Relaxed point defects in InScSi2Se6 (R3)

Each is one defect in a periodic cell, named by the atoms that it adds and removes. Nearby atoms may have rearranged, and its site needn't be the most stable one. Unless it was free, the lattice is the bulk crystal's, which may come from another functional.

One interstitial Se atom (In5Sc5Se31Si10, charge +1, atomic moments summing to 0.6 μB), relaxed in r2SCAN+rVV10:
51
Lattice="0 -7.5063 -6.7493 9.751 -5.6297 0 -3.2503 -9.3829 6.7493" pbc="T T T"
Si 0.025 -7.465 -5.544
Se 8.741 -15.048 -4.944
Se 5.434 -13.06 -4.948
Se 8.608 -11.232 -4.948
Se 3.136 -9.814 -4.907
Se 5.835 -9.372 -4.85
Se 2.138 -7.105 -4.795
Se 1.725 -11.779 -4.721
Se 7.546 -16.854 -1.763
Se 4.392 -14.97 -1.797
Se 7.59 -13.141 -1.804
Se 4.293 -11.246 -1.795
Se 1.125 -9.372 -1.787
Se 1.039 -13.184 -1.69
Se 7.613 -9.359 -1.731
Se 4.333 -7.544 -1.744
Se 1.048 -5.542 -1.711
Si 6.482 -11.261 -1.152
Si 3.326 -16.864 -1.122
Si -0.016 -11.24 -1.13
Si 3.239 -5.653 -1.106
Sc 6.531 -14.963 -0.056
Sc 3.26 -9.424 -0.055
Sc 3.3 -20.609 0.045
In 6.53 -18.746 0.033
In 3.239 -13.14 0.007
In -0.009 -7.504 -0.022
Sc -0.101 -3.773 0.025
Sc -0.002 -14.958 0.075
In 6.511 -7.503 0.061
Si 3.367 -16.787 1.144
Si 6.438 -11.264 1.116
Si 0.01 -11.193 1.135
Si 3.265 -5.767 1.167
Se 5.565 -16.756 1.731
Se 5.405 -13.188 1.74
Se 2.208 -11.206 1.742
Se 2.191 -7.679 1.719
Se -1.129 -5.626 1.748
Se 2.144 -14.989 1.794
Se -1.039 -13.107 1.792
Se 5.342 -9.37 1.763
Se -1.131 -9.314 1.754
Se 1.259 -13.26 4.9
Se -2.347 -11.321 4.921
Se 4.337 -11.293 5
Se 1.111 -9.203 4.958
Se -2.095 -7.496 5.021
Se 4.314 -14.969 5.066
Si 6.507 -14.973 5.684
In 0.006 -11.28 6.022

One interstitial Se atom (In5Sc5Se31Si10, charge +3, atomic moments summing to 0.7 μB), loosely relaxed in r2SCAN+rVV10:
51
Lattice="0 -7.5063 -6.7493 9.751 -5.6297 0 -3.2503 -9.3829 6.7493" pbc="T T T"
Si -0.056 -7.523 -5.566
Se 2.025 -11.332 -5.143
Se 5.38 -9.436 -5.037
Se 2.197 -7.527 -5.025
Se 8.754 -15.108 -4.919
Se 5.445 -13.06 -4.9
Se 8.611 -11.254 -4.933
Se 3.192 -9.424 -3.309
Se 7.57 -16.845 -1.776
Se 1.15 -13.205 -1.792
Se 7.584 -9.296 -1.794
Se 1.044 -5.646 -1.753
Se 4.365 -15.001 -1.689
Se 7.601 -13.146 -1.74
Se 4.283 -11.208 -1.696
Se 1.177 -9.376 -1.733
Se 4.435 -7.5 -1.575
Si 0.01 -11.349 -1.184
Si 6.562 -11.201 -1.152
Si 3.233 -16.91 -1.096
Si 3.229 -5.604 -1.106
Sc 0.024 -14.973 -0.06
Sc -0.063 -3.729 -0.114
In 6.487 -18.766 0.019
Sc 6.524 -15.025 -0.002
Sc 6.537 -3.809 -0.007
In 3.191 -13.293 0.182
Sc 3.275 -9.352 0.185
In 6.592 -7.487 0.198
In -0.078 -7.325 0.171
Si 0.04 -11.253 1.102
Si 6.441 -11.229 1.138
Si 3.239 -16.852 1.186
Si 3.288 -5.68 1.163
Se -1.046 -13.174 1.723
Se -1.099 -9.369 1.737
Se 5.438 -16.85 1.779
Se 5.458 -13.188 1.764
Se 2.216 -11.262 1.782
Se 2.151 -7.544 1.824
Se -1.117 -5.477 1.789
Se 2.025 -15.055 1.87
Se 5.361 -9.36 1.869
Se -2.22 -11.282 4.915
Se 1.168 -13.172 4.95
Se 4.311 -11.308 5.025
Se 1.056 -9.323 4.965
Se -2.122 -7.491 5.009
Se 4.31 -15.01 5.057
Si 6.519 -15.004 5.646
In -0.02 -11.299 6.51

Sc in place of one In atom (In4Sc6Se30Si10, charge -2, atomic moments summing to 1.3 μB), relaxed in r2SCAN+rVV10:
50
Lattice="0 -7.5063 -6.7493 9.751 -5.6297 0 -3.2503 -9.3829 6.7493" pbc="T T T"
Si 0.006 -7.518 -5.62
Se 8.693 -15.066 -4.991
Se 5.443 -13.096 -5.005
Se 2.102 -11.25 -5.018
Se 8.607 -11.272 -5.009
Se 5.456 -9.421 -5.008
Se 2.201 -7.446 -5.006
Se 4.412 -15.016 -1.769
Se 1.058 -13.181 -1.769
Se 4.273 -11.243 -1.764
Se 7.616 -9.376 -1.777
Se 4.334 -7.559 -1.753
Se 7.561 -16.867 -1.746
Se 7.583 -13.152 -1.728
Se 1.109 -9.347 -1.737
Se 1.046 -5.638 -1.742
Si 3.252 -5.64 -1.151
Si 3.268 -16.886 -1.13
Si 0 -11.257 -1.129
Si 6.47 -11.249 -1.14
In 6.506 -18.77 0.006
Sc -0.016 -14.986 -0.012
Sc 6.541 -14.981 -0.002
In 3.263 -13.151 -0.02
Sc 3.216 -9.366 -0.011
Sc -0.008 -7.502 -0.003
In 6.512 -7.522 0.007
Sc -0.025 -3.81 -0.02
Sc 6.471 -3.767 -0.018
Si 3.274 -16.885 1.136
Si 0.017 -11.247 1.139
Si 6.48 -11.237 1.129
Si 3.244 -5.623 1.117
Se 2.116 -15.006 1.743
Se 5.425 -13.163 1.749
Se 2.223 -11.223 1.738
Se -1.099 -9.35 1.742
Se 2.155 -7.538 1.727
Se -1.062 -5.616 1.721
Se 5.469 -16.833 1.757
Se -1.045 -13.169 1.766
Se 5.358 -9.349 1.765
Se 4.31 -14.988 4.998
Se 1.149 -13.152 4.955
Se -2.204 -11.342 4.99
Se 4.311 -11.313 4.999
Se 1.074 -9.326 5.005
Se -2.116 -7.533 4.971
Si 6.508 -15.041 5.611
In -0.007 -11.265 6.722

Sc in place of one In atom (In4Sc6Se30Si10, charge -1, atomic moments summing to 0.7 μB), relaxed in r2SCAN+rVV10:
50
Lattice="0 -7.5063 -6.7493 9.751 -5.6297 0 -3.2503 -9.3829 6.7493" pbc="T T T"
Si -0.002 -7.513 -5.621
Se 8.697 -15.071 -4.999
Se 5.454 -13.095 -5
Se 8.61 -11.263 -4.995
Se 2.116 -11.248 -5.004
Se 5.438 -9.426 -5.013
Se 2.198 -7.465 -5.019
Se 4.397 -15.017 -1.762
Se 1.073 -13.177 -1.78
Se 4.281 -11.228 -1.769
Se 7.618 -9.381 -1.764
Se 4.337 -7.55 -1.754
Se 7.561 -16.869 -1.742
Se 7.57 -13.16 -1.744
Se 1.106 -9.343 -1.741
Se 1.046 -5.628 -1.716
Si 3.259 -16.895 -1.136
Si 0.004 -11.262 -1.128
Si 6.475 -11.255 -1.135
Si 3.261 -5.633 -1.147
In 6.495 -18.769 0.01
Sc -0.007 -14.99 -0.024
Sc 6.535 -14.994 -0.004
In 3.269 -13.146 -0.02
Sc 3.219 -9.364 -0.012
Sc -0.019 -7.507 -0.002
In 6.505 -7.526 0.017
Sc 0 -3.79 -0.019
Sc 6.479 -3.765 -0.015
Si 3.265 -16.887 1.131
Si 0.014 -11.26 1.139
Si 6.486 -11.242 1.13
Si 3.257 -5.623 1.122
Se 2.109 -15.009 1.743
Se 2.221 -11.23 1.727
Se -1.109 -9.359 1.721
Se 2.154 -7.537 1.723
Se -1.06 -5.607 1.734
Se 5.455 -16.832 1.763
Se -1.056 -13.185 1.753
Se 5.435 -13.171 1.751
Se 5.36 -9.361 1.776
Se 4.303 -14.993 5.004
Se 1.141 -13.127 4.964
Se -2.179 -11.314 4.975
Se 4.321 -11.309 4.997
Se 1.058 -9.345 4.993
Se -2.118 -7.521 4.974
Si 6.504 -15.029 5.61
In -0.005 -11.265 6.728

Sc in place of one Si atom (In5Sc6Se30Si9, charge +1), loosely relaxed in r2SCAN+rVV10:
50
Lattice="0 -7.5063 -6.7493 9.751 -5.6297 0 -3.2503 -9.3829 6.7493" pbc="T T T"
Se 8.769 -14.945 -5.218
Se 8.668 -11.383 -5.213
Se 2.053 -7.452 -5.247
Se 5.427 -13.123 -5.02
Se 2.117 -11.3 -5.014
Se 5.427 -9.438 -5.018
Sc 0.007 -7.493 -3.651
Se 7.526 -16.81 -1.857
Se 4.316 -7.58 -1.87
Se 4.364 -15.018 -1.798
Se 1.06 -13.156 -1.838
Se 7.605 -13.154 -1.781
Se 4.319 -11.241 -1.817
Se 1.103 -9.352 -1.779
Se 7.673 -9.346 -1.828
Se 1.059 -5.627 -1.768
Si 3.222 -16.909 -1.17
Si -0.052 -11.276 -1.203
Si 6.519 -11.194 -1.213
Si 3.302 -5.672 -1.19
In 6.532 -18.702 -0.078
Sc 3.314 -9.4 -0.068
In 6.436 -7.477 -0.077
In 3.294 -1.971 -0.06
Sc 6.461 -15.048 -0.031
Sc 0.012 -14.95 -0.044
In 3.246 -13.168 -0.033
Sc 0.019 -3.725 -0.038
In -0.007 -7.513 0.192
Si 3.238 -16.895 1.1
Si 6.51 -11.265 1.064
Si 0.002 -11.231 1.077
Si 3.25 -5.652 1.093
Se 5.45 -16.871 1.714
Se 5.456 -13.183 1.699
Se -1.059 -13.126 1.73
Se 2.206 -11.201 1.661
Se 5.386 -9.37 1.692
Se 2.236 -7.603 1.722
Se 2.123 -15.008 1.75
Se -1.183 -9.395 1.763
Se -1.07 -5.554 1.758
Se 1.153 -13.176 4.904
Se 4.301 -11.312 4.965
Se 1.019 -9.35 4.987
Se 4.527 -15.001 5.296
Se -2.25 -11.099 5.295
Se -2.243 -7.641 5.284
Si 6.519 -14.997 6.67
Sc 3.219 -13.15 6.709

Sc in place of one Si atom (In5Sc6Se30Si9, charge +3), loosely relaxed in r2SCAN+rVV10:
50
Lattice="0 -7.5063 -6.7493 9.751 -5.6297 0 -3.2503 -9.3829 6.7493" pbc="T T T"
Se 8.782 -14.958 -5.219
Se 8.659 -11.383 -5.17
Se 2.059 -7.48 -5.248
Se 5.461 -13.144 -5.046
Se 2.149 -11.308 -5.041
Se 5.414 -9.43 -5.023
Sc 0.004 -7.498 -3.622
Se 1.048 -13.143 -1.86
Se 4.353 -7.59 -1.882
Se 7.503 -16.813 -1.842
Se 4.361 -15.005 -1.8
Se 7.595 -13.163 -1.77
Se 4.336 -11.233 -1.849
Se 7.706 -9.347 -1.839
Se 1.104 -5.593 -1.816
Se 1.079 -9.34 -1.738
Si 3.212 -16.894 -1.186
Si -0.077 -11.285 -1.204
Si 6.525 -11.194 -1.223
Si 3.336 -5.675 -1.241
In 3.247 -13.163 -0.059
Sc 3.312 -9.407 -0.08
In 6.481 -7.53 -0.092
In 6.469 -18.682 -0.042
Sc 6.451 -15.047 -0.017
Sc 0.011 -14.944 -0.035
Sc 0.04 -3.734 -0.038
In -0.029 -7.536 0.21
Si 3.222 -16.887 1.099
Si -0.018 -11.255 1.116
Si 6.506 -11.258 1.074
Si 3.28 -5.664 1.094
Se 2.2 -11.212 1.643
Se 5.434 -16.873 1.731
Se 2.106 -14.994 1.748
Se 5.428 -13.172 1.698
Se 5.382 -9.365 1.697
Se 2.241 -7.597 1.701
Se -1.066 -5.557 1.75
Se -1.074 -13.152 1.759
Se -1.198 -9.415 1.796
Se 1.178 -13.173 4.883
Se 4.293 -11.296 4.959
Se 1.005 -9.339 4.979
Se 4.56 -14.995 5.302
Se -2.256 -11.066 5.29
Se -2.293 -7.615 5.314
Sc 3.228 -13.129 6.713
In 0.056 -11.352 6.662
Si -3.228 -9.372 6.72

Sc in place of one Si atom (In5Sc6Se30Si9, charge -1), loosely relaxed in r2SCAN+rVV10:
50
Lattice="0 -7.5063 -6.7493 9.751 -5.6297 0 -3.2503 -9.3829 6.7493" pbc="T T T"
Sc 6.492 -11.227 -6.701
In 3.222 -9.369 -6.745
Se 8.562 -15.295 -4.977
Se 5.393 -13.109 -4.992
Se 2.084 -11.305 -4.971
Se 8.46 -11.039 -4.961
Se 5.387 -9.358 -5.02
Se 2.424 -7.398 -4.975
Sc -0.018 -7.498 -4.166
Se 7.619 -13.162 -1.879
Se 1.098 -9.375 -1.858
Se 7.535 -16.906 -1.821
Se 4.384 -15.042 -1.845
Se 1.075 -13.198 -1.815
Se 4.334 -11.236 -1.845
Se 7.652 -9.331 -1.814
Se 4.357 -7.521 -1.807
Se 1.04 -5.64 -1.786
Si 3.222 -16.905 -1.177
Si -0.022 -11.3 -1.224
Si 6.543 -11.219 -1.249
Si 3.265 -5.624 -1.176
Sc 6.495 -15.058 -0.116
In 3.275 -13.158 -0.082
Sc 3.309 -9.385 -0.116
In 6.495 -18.788 0.019
In 0.02 -7.547 0.03
In 6.503 -7.472 0.008
Sc -0.04 -3.732 0.039
Sc 0.01 -15.01 0.056
Si 6.532 -11.303 1.027
Si 3.255 -16.852 1.094
Si 0.016 -11.245 1.054
Si 3.221 -5.638 1.101
Se 5.476 -13.214 1.642
Se 2.217 -11.183 1.638
Se 5.464 -16.797 1.696
Se 2.219 -14.924 1.746
Se 5.342 -9.46 1.674
Se -1.164 -9.395 1.69
Se 2.23 -7.617 1.681
Se -1.05 -5.697 1.717
Se -1.032 -13.117 1.767
Se 1.117 -13.108 4.984
Se 4.293 -11.311 4.968
Se 1.029 -9.316 4.969
Se 4.452 -14.959 5.307
Se -2.277 -11.162 5.301
Se -2.188 -7.626 5.296
Si 6.5 -15.003 6.572

Sc in place of one Si atom (In5Sc6Se30Si9, charge +2, atomic moments summing to 0.6 μB), loosely relaxed in r2SCAN+rVV10:
50
Lattice="0 -7.5063 -6.7493 9.751 -5.6297 0 -3.2503 -9.3829 6.7493" pbc="T T T"
Se 8.778 -14.954 -5.224
Se 8.662 -11.382 -5.185
Se 2.056 -7.467 -5.244
Se 5.446 -13.136 -5.038
Se 2.141 -11.304 -5.031
Se 5.413 -9.438 -5.024
Sc 0.006 -7.497 -3.632
Se 4.336 -7.59 -1.883
Se 7.507 -16.811 -1.848
Se 4.365 -15.004 -1.799
Se 1.048 -13.152 -1.849
Se 7.6 -13.157 -1.773
Se 4.322 -11.24 -1.842
Se 7.692 -9.351 -1.833
Se 1.085 -9.348 -1.756
Se 1.092 -5.61 -1.793
Si 3.217 -16.892 -1.176
Si -0.073 -11.284 -1.199
Si 6.514 -11.196 -1.218
Si 3.329 -5.674 -1.221
In 6.495 -18.687 -0.052
Sc 3.309 -9.409 -0.08
In 6.461 -7.514 -0.091
Sc 6.455 -15.045 -0.021
Sc 0.013 -14.95 -0.036
In 3.24 -13.162 -0.048
Sc 0.041 -3.732 -0.041
In -0.022 -7.529 0.206
Si 3.223 -16.892 1.099
Si 6.512 -11.259 1.067
Si -0.01 -11.24 1.097
Si 3.267 -5.662 1.09
Se 5.435 -16.87 1.724
Se 2.112 -14.999 1.749
Se 5.441 -13.17 1.698
Se -1.065 -13.139 1.746
Se 2.203 -11.206 1.654
Se 5.381 -9.365 1.69
Se 2.241 -7.603 1.709
Se -1.194 -9.403 1.787
Se -1.064 -5.551 1.754
Se 1.173 -13.173 4.889
Se 4.296 -11.299 4.968
Se 1.013 -9.343 4.982
Se 4.554 -14.997 5.303
Se -2.251 -11.081 5.288
Se -2.272 -7.626 5.305
Sc 3.226 -13.139 6.715
In 0.052 -11.35 6.665
Si -3.221 -9.375 6.705

Sc in place of one Se atom (In5Sc6Se29Si10, charge +1), loosely relaxed in r2SCAN+rVV10:
50
Lattice="0 -7.5063 -6.7493 9.751 -5.6297 0 -3.2503 -9.3829 6.7493" pbc="T T T"
Sc 6.455 -11.193 -6.693
Si -0.017 -7.474 -5.711
Se 8.721 -15.047 -5.071
Se 2.136 -11.231 -5.093
Se 2.191 -7.353 -5.092
Se 5.444 -13.117 -5.032
Se 8.61 -11.253 -5.014
Se 5.4 -9.36 -5.006
Se 0.947 -13.144 -2.046
Se 4.476 -15.131 -1.814
Se 4.317 -7.67 -1.754
Se 1.041 -5.641 -1.789
Se 7.575 -16.864 -1.711
Se 7.545 -13.214 -1.706
Se 4.219 -11.337 -1.653
Se 1.155 -9.388 -1.733
Se 7.552 -9.447 -1.723
Si 3.245 -5.739 -1.203
Si 0.034 -11.279 -1.126
Si 6.427 -11.346 -1.055
Si 3.245 -16.813 -0.875
Sc -0.094 -14.912 -0.278
In 3.04 -13.447 -0.232
Sc -0.005 -3.774 -0.077
In 6.486 -18.757 0.014
Sc 6.513 -15.086 0.035
In -0.009 -7.547 0.015
In -0.018 -18.637 0.051
Sc 3.238 -9.468 0.063
In 6.433 -7.609 0.06
Si 3.26 -5.63 1.069
Si 0.056 -11.312 1.16
Si 6.488 -11.26 1.215
Si 3.188 -16.592 1.445
Se -0.926 -13.289 1.721
Se 2.201 -7.541 1.739
Se -1.043 -5.585 1.743
Se 5.498 -16.898 1.764
Se -1.092 -9.433 1.781
Se 5.52 -13.254 1.882
Se 5.337 -9.414 1.861
Se 2.196 -11.19 1.973
Sc 2.996 -13.832 2.695
Se 1.181 -13.272 4.842
Se -2.141 -11.302 4.933
Se -2.197 -7.457 4.859
Se 4.259 -14.974 4.979
Se 1.091 -9.329 5.038
Se 4.242 -11.248 5.12
Si 6.514 -15.017 5.506

Sc in place of one Se atom (In5Sc6Se29Si10, charge +3), relaxed in r2SCAN+rVV10:
50
Lattice="0 -7.5063 -6.7493 9.751 -5.6297 0 -3.2503 -9.3829 6.7493" pbc="T T T"
Sc 6.435 -11.157 -6.619
In 3.204 -9.267 -6.623
Si -0.047 -7.49 -5.649
Se 8.71 -15.071 -5.012
Se 5.444 -13.123 -5.003
Se 2.141 -11.271 -5.023
Se 8.58 -11.255 -4.968
Se 5.402 -9.281 -4.953
Se 2.157 -7.387 -5
Se 1.006 -13.251 -1.873
Se 4.379 -11.103 -1.905
Se 4.45 -15.092 -1.785
Se 1.155 -9.446 -1.775
Se 4.355 -7.602 -1.778
Se 1.038 -5.627 -1.786
Se 7.556 -16.922 -1.749
Se 7.568 -13.222 -1.734
Se 7.633 -9.378 -1.707
Si 0.013 -11.313 -1.155
Si 3.235 -5.711 -1.19
Si 6.532 -11.292 -1.119
Si 3.164 -16.786 -0.885
In 3.331 -13.053 -0.549
Sc -0.254 -15.031 -0.233
Sc 6.588 -15.127 0.013
Sc 3.268 -9.38 -0.05
In 0.014 -7.547 -0.021
Sc 0.017 -3.788 -0.012
In 6.43 -18.769 0.058
In 6.437 -7.634 0.142
Si -0.021 -11.389 1.126
Si 3.266 -5.651 1.085
Si 6.482 -11.234 1.163
Si 3.171 -16.537 1.419
Se 2.257 -11.541 1.634
Se -1.017 -13.324 1.742
Se 5.374 -13.249 1.676
Se 2.203 -7.591 1.713
Se 5.463 -16.854 1.768
Se -1.042 -9.461 1.789
Se -1.073 -5.646 1.761
Se 5.276 -9.442 1.854
Sc 3.082 -13.821 3.022
Se 1.167 -13.217 4.882
Se -2.267 -7.462 4.85
Se -2.128 -11.321 4.978
Se 1.03 -9.362 5.033
Se 4.273 -14.988 5.08
Se 4.198 -11.219 5.125
Si 6.542 -15.042 5.564

Sc in place of one Se atom (In5Sc6Se29Si10, charge +5), loosely relaxed in r2SCAN+rVV10:
50
Lattice="0 -7.5063 -6.7493 9.751 -5.6297 0 -3.2503 -9.3829 6.7493" pbc="T T T"
Sc 6.419 -11.384 -6.514
Si -0.027 -7.537 -5.669
Se 2.195 -7.444 -5.062
Se 8.68 -15.079 -5.021
Se 2.09 -11.283 -5.002
Se 8.64 -11.271 -4.97
Se 5.414 -13.228 -4.934
Se 5.321 -9.494 -4.914
Se 4.357 -11.064 -1.922
Se 4.413 -15.01 -1.793
Se 1.028 -13.225 -1.823
Se 7.538 -13.227 -1.759
Se 1.094 -9.409 -1.782
Se 7.631 -9.374 -1.753
Se 4.375 -7.543 -1.827
Se 1.042 -5.607 -1.807
Se 7.52 -16.992 -1.67
Se 4.261 -18.682 -1.483
Si 6.516 -11.276 -1.158
Si 3.219 -5.711 -1.165
Si 3.055 -16.668 -1.123
Si 0.002 -11.288 -1.126
In 3.317 -12.932 -0.473
Sc -0.211 -15.059 -0.25
Sc 3.25 -9.287 -0.096
Sc 6.576 -15.099 -0.011
In -0.022 -7.514 -0.026
Sc -0.022 -3.809 -0.022
In 3.077 -1.874 0.018
In 6.435 -7.676 0.106
In 6.744 -18.864 0.227
Si 3.51 -17.451 0.969
Si 6.473 -11.231 1.123
Si 3.227 -5.66 1.115
Si -0.04 -11.333 1.156
Se 5.308 -13.229 1.633
Se 2.231 -11.311 1.622
Se 2.147 -7.587 1.723
Se 5.474 -16.914 1.835
Se -0.825 -13.369 1.818
Se -1.152 -9.459 1.807
Se 5.263 -9.445 1.827
Se -1.097 -5.649 1.76
Sc 3.359 -12.887 3.506
Se -2.215 -11.326 4.912
Se 0.952 -9.393 4.924
Se -2.245 -7.455 4.868
Se 4.237 -14.943 4.976
Se 1.149 -13.142 5.01
Si 6.495 -15.031 5.542

Sc in place of one Se atom (In5Sc6Se29Si10, charge -1), loosely relaxed in r2SCAN+rVV10:
50
Lattice="0 -7.5063 -6.7493 9.751 -5.6297 0 -3.2503 -9.3829 6.7493" pbc="T T T"
Sc 6.483 -11.145 -6.625
Si 0.065 -7.609 -5.887
Se 2.23 -7.613 -5.16
Se 8.75 -11.316 -5.112
Se 8.649 -14.961 -4.888
Se 5.438 -13.05 -4.899
Se 2.192 -11.198 -4.857
Se 5.502 -9.407 -4.846
Se 7.578 -16.827 -1.686
Se 4.432 -15.011 -1.703
Se 1.032 -13.169 -1.666
Se 7.687 -13.121 -1.714
Se 4.313 -11.219 -1.696
Se 1.125 -9.345 -1.661
Se 4.294 -7.517 -1.716
Se 1.099 -5.358 -1.684
Se 7.901 -9.186 -1.592
Si 6.568 -11.168 -1.246
Si 3.286 -16.884 -1.054
Si 3.321 -5.548 -1.084
Si 0.012 -11.244 -1.031
In 6.544 -18.909 -0.173
Sc -0.005 -15.112 0
Sc 6.543 -14.923 -0.003
In 3.242 -13.138 0.046
Sc 3.29 -9.377 0.017
In 6.506 -7.336 0.064
In -0.014 -7.516 0.169
Sc 0.055 -3.699 0.336
Si 6.537 -11.195 1.049
Si 3.221 -16.917 1.226
Si 0.037 -11.218 1.242
Si 3.251 -5.544 1.191
Se 5.504 -16.836 1.69
Se 5.494 -13.111 1.731
Se 5.401 -9.337 1.739
Se 2.123 -14.992 1.796
Se 2.221 -11.173 1.836
Se 2.232 -7.523 1.759
Se -1.047 -13.138 1.879
Se -1.167 -9.396 1.907
Se -1.071 -5.6 1.851
Sc -2.839 -12.158 3.916
Se 1.262 -13.128 5.009
Se 4.311 -11.289 4.993
Se 1.133 -9.263 4.959
Se -2.06 -7.659 5.028
Se 4.19 -14.842 5.1
Si 6.473 -15.464 5.31
In -0.636 -11.281 6.015

Sc in place of one Se atom (In5Sc6Se29Si10, charge -3), loosely relaxed in r2SCAN+rVV10:
50
Lattice="0 -7.5063 -6.7493 9.751 -5.6297 0 -3.2503 -9.3829 6.7493" pbc="T T T"
In 2.933 -9.241 -6.678
Si 0.009 -7.575 -5.808
Se 8.597 -11.298 -5.209
Se 5.374 -9.447 -5.18
Se 5.403 -13.029 -5.104
Se 8.615 -14.975 -4.872
Se 2.108 -7.338 -4.883
Se 2.077 -11.316 -4.792
Se 7.453 -13.049 -1.966
Se 1.203 -9.371 -1.822
Se 4.239 -7.462 -1.818
Se 0.997 -5.214 -1.799
Se 7.623 -16.707 -1.71
Se 4.552 -14.966 -1.719
Se 4.305 -11.127 -1.737
Se 7.671 -9.297 -1.705
Se 1.025 -13.135 -1.645
Si 3.32 -16.827 -1.219
Si 6.506 -11.207 -1.164
Si 3.191 -5.525 -1.207
Si 0.043 -11.148 -1.05
In 6.533 -18.821 -0.184
Sc 3.218 -9.295 -0.07
Sc -0.029 -15.071 -0.046
In 3.302 -13.136 -0.036
In 6.494 -7.453 -0.015
Sc 6.741 -14.896 0.097
Sc -0.034 -3.632 0.213
In -0.336 -7.794 0.324
Si 3.261 -16.915 1.04
Si 6.508 -11.185 1.112
Si 3.186 -5.56 1.074
Si 0.031 -11.238 1.237
Se 5.478 -16.88 1.643
Se 2.159 -15.041 1.71
Se 2.253 -11.161 1.731
Se 5.33 -9.319 1.721
Se 2.193 -7.511 1.69
Se -0.956 -13.242 1.758
Se 5.504 -13.121 1.772
Se -1.104 -5.452 1.855
Se -1.317 -9.897 2.5
Sc -1.565 -11.965 4.237
Se 1.11 -13.096 4.815
Se 4.322 -11.265 4.853
Se 1.153 -9.215 4.905
Se 4.383 -15.047 5.034
Se -2.099 -7.664 5.12
Si -3.062 -10.081 5.472
Sc 3.266 -13.132 6.567

Sc in place of one Se atom (In5Sc6Se29Si10, charge +2, atomic moments summing to 0.6 μB), relaxed in r2SCAN+rVV10:
50
Lattice="0 -7.5063 -6.7493 9.751 -5.6297 0 -3.2503 -9.3829 6.7493" pbc="T T T"
Sc 6.446 -11.18 -6.681
Si -0.039 -7.475 -5.692
Se 8.709 -15.051 -5.055
Se 2.14 -11.249 -5.071
Se 2.168 -7.382 -5.057
Se 5.453 -13.108 -5.019
Se 8.588 -11.248 -4.995
Se 5.392 -9.325 -5.001
Se 1.001 -13.197 -1.902
Se 4.466 -15.098 -1.801
Se 4.328 -7.647 -1.77
Se 1.031 -5.64 -1.796
Se 7.568 -16.895 -1.717
Se 7.558 -13.217 -1.706
Se 4.286 -11.254 -1.738
Se 1.15 -9.412 -1.743
Se 7.58 -9.417 -1.719
Si 3.233 -5.734 -1.201
Si 0.025 -11.288 -1.119
Si 6.477 -11.322 -1.069
Si 3.21 -16.807 -0.92
Sc -0.178 -14.995 -0.252
In 3.215 -13.264 -0.296
Sc 0.005 -3.775 -0.059
In 6.458 -18.767 0.039
Sc 6.545 -15.103 0.031
Sc 3.252 -9.425 0.018
In 0.003 -7.541 0.008
In -0.034 -18.651 0.058
In 6.431 -7.609 0.086
Si 3.271 -5.636 1.073
Si 0.01 -11.345 1.163
Si 6.505 -11.235 1.207
Si 3.159 -16.575 1.385
Se -0.964 -13.314 1.733
Se 2.203 -7.556 1.732
Se 5.452 -16.871 1.764
Se 5.498 -13.243 1.825
Se 2.22 -11.323 1.831
Se -1.082 -9.445 1.798
Se -1.035 -5.599 1.762
Se 5.317 -9.417 1.86
Sc 3.039 -13.837 2.8
Se 1.173 -13.262 4.851
Se -2.143 -11.312 4.935
Se -2.228 -7.463 4.86
Se 4.257 -14.984 5.005
Se 1.061 -9.346 5.005
Se 4.231 -11.237 5.102
Si 6.515 -15.033 5.523

Sc in place of one Se atom (In5Sc6Se29Si10, charge +4, atomic moments summing to 0.5 μB), relaxed in r2SCAN+rVV10:
50
Lattice="0 -7.5063 -6.7493 9.751 -5.6297 0 -3.2503 -9.3829 6.7493" pbc="T T T"
In 3.137 -9.355 -6.671
Sc 6.448 -11.308 -6.55
Si -0.035 -7.52 -5.649
Se 8.684 -15.08 -5.022
Se 5.422 -13.2 -4.975
Se 2.093 -11.301 -5.004
Se 2.178 -7.434 -5.018
Se 8.61 -11.273 -4.946
Se 5.357 -9.452 -4.949
Se 4.364 -11.1 -1.927
Se 4.41 -15.087 -1.799
Se 1.031 -13.255 -1.821
Se 7.544 -13.23 -1.763
Se 1.115 -9.433 -1.794
Se 7.636 -9.37 -1.754
Se 4.373 -7.562 -1.831
Se 1.037 -5.62 -1.802
Se 7.541 -16.984 -1.723
Si 6.526 -11.279 -1.167
Si 3.222 -5.719 -1.181
Si 0.008 -11.309 -1.145
Si 3.109 -16.787 -1.024
In 3.346 -13.004 -0.492
Sc -0.192 -15.067 -0.204
Sc 3.259 -9.321 -0.104
Sc 6.564 -15.134 -0.034
In -0.015 -7.541 -0.034
Sc -0.009 -3.8 -0.022
In 6.435 -7.656 0.099
In 6.628 -18.836 0.188
Si -0.047 -11.344 1.136
Si 6.481 -11.234 1.113
Si 3.234 -5.667 1.097
Si 3.256 -16.942 1.267
Se 5.333 -13.237 1.616
Se 2.227 -11.344 1.602
Se 2.166 -7.601 1.705
Se -1.089 -5.657 1.748
Se 5.465 -16.897 1.786
Se -0.9 -13.342 1.803
Se -1.131 -9.454 1.783
Se 5.271 -9.446 1.812
Sc 3.338 -12.954 3.458
Se -2.182 -11.323 4.949
Se -2.228 -7.462 4.901
Se 4.257 -14.966 4.986
Se 1.14 -13.162 4.99
Se 0.988 -9.404 4.975
Se 4.266 -11.239 5.155
Si 6.509 -15.035 5.564
